Monoclinic Hf4Mo3 from first principles

Hf4Mo3 was derived from Ti4Mo3 (C2/m; itself a constructed crystal) by replacing Ti by Hf.

We optimised the atoms and lattice with plane-wave r2SCAN in VASP, keeping the symmetry. For comparison we relaxed it with PBEsol (VASP) and the machine-learned potential PET-OMat-S.

Computing times, on virtual CPUs of a shared Intel Xeon server
Method | k-points | One run
r2SCAN (VASP) | 10×10×8 | 4 min on 16 CPUs
PBEsol (VASP) | 10×10×8 | 2.4 min on 12 CPUs
r2SCAN-L (VASP) | 10×10×8 | 4.5 min on 4 CPUs
PET-OMat-S | n/a | under 1 s on 1 CPU
One run is the wall time to compute the 7-atom cell from scratch, at fixed geometry with those k-points, plus any analysis of its bands, orbitals and charges, which differs between methods.

The density of states is a broadened average over interpolated bands, and can be 20% or more from the value at the Fermi level itself.

The crystal is monoclinic (C2/m). Its primitive cell in extended XYZ format, in Å:
7
Lattice="2.3568 0.5903 5.0228 -2.3568 0.5903 5.0228 0 -5.5577 -0.0142" pbc="T T T"
Hf 0 -0.638 2.744
Hf 0 -3.74 7.287
Hf 0 -3.484 4.232
Hf 0 -0.893 5.799
Mo 0 0 0
Mo 0 -3.13 1.273
Mo 0 -1.247 8.758

Formation energy (eV/atom): r2SCAN gives −0.045, PBEsol gives −0.051, PET-OMat-S gives −0.034
Volume per atom (Å³): r2SCAN gives 18.79, PBEsol gives 18.25, PET-OMat-S gives 18.99
Bulk modulus (GPa): PET-OMat-S gives 139
Density of states at E_F (states/eV per atom): r2SCAN gives 1.08, PBEsol gives 1.12

It has no band gap in r2SCAN, and the states at the Fermi level are mainly Hf d and Mo d.

At 0 K, PET-OMat-S finds no imaginary vibration in a supercell of 56 atoms.